Relaxed structures: Fm-3m Ag(100) on I4/mmm Sr2TiO4(001)

2 cells of Ag(100) on 1 of Sr2TiO4(001), with [010] along [010]; the film is strained by −4.9% and −4.9% in the plane and +6.3% along its normal. The learned potential PET-MAD placed the film on the substrate, for up to three pairs of terminations. DFT then relaxed up to 6 Å on each side of the interface, with the rest of the substrate held and the rest of the film rigid, and the same atoms of each slab alone.

The interface (Ag12O12Sr6Ti3), relaxed in r2SCAN+rVV10:
33
Lattice="3.8813 0 0 0 3.8813 0 0 0 43.2" pbc="T T F"
O 3.874 3.88 6.548
Sr 1.946 1.946 6.714
Ti 0.002 0.004 8.488
O 1.937 0.001 8.502
O 3.878 1.942 8.5
Sr 1.942 1.944 10.346
O 3.876 0.001 10.501
O 1.941 1.941 12.814
Sr 0 0 12.973
O 1.941 0 14.804
O 0 1.941 14.804
Ti 1.941 1.941 14.804
Sr 0 0 16.634
O 1.941 1.941 16.793
O 0.003 3.879 19.102
Sr 1.942 1.941 19.261
Ti 0.003 0.001 21.097
O 0.003 1.939 21.091
O 1.944 3.88 21.091
Sr 1.943 1.942 22.902
O 0.003 3.879 23.056
Ag 0.005 0.003 25.52
Ag 1.946 1.943 25.971
Ag 1.947 0.003 27.96
Ag 0.006 1.944 27.961
Ag 0.007 0.004 30.126
Ag 1.947 1.944 30.162
Ag 1.95 0.006 32.324
Ag 0.01 1.946 32.324
Ag 1.942 1.938 34.495
Ag 0.001 3.879 34.495
Ag 0.001 1.938 36.648
Ag 1.942 3.879 36.648

The strained slab of Fm-3m Ag(100) alone (Ag12), relaxed in r2SCAN+rVV10:
12
Lattice="3.8813 0 0 0 3.8813 0 0 0 24" pbc="T T F"
Ag 0.008 0.003 6.599
Ag 1.949 1.944 6.601
Ag 1.949 0.002 8.734
Ag 0.008 1.943 8.734
Ag 0.01 0.003 10.919
Ag 1.951 1.944 10.918
Ag 1.955 0.004 13.087
Ag 0.015 1.944 13.087
Ag 1.946 1.936 15.259
Ag 0.006 3.877 15.259
Ag 0.006 1.936 17.412
Ag 1.947 3.877 17.412
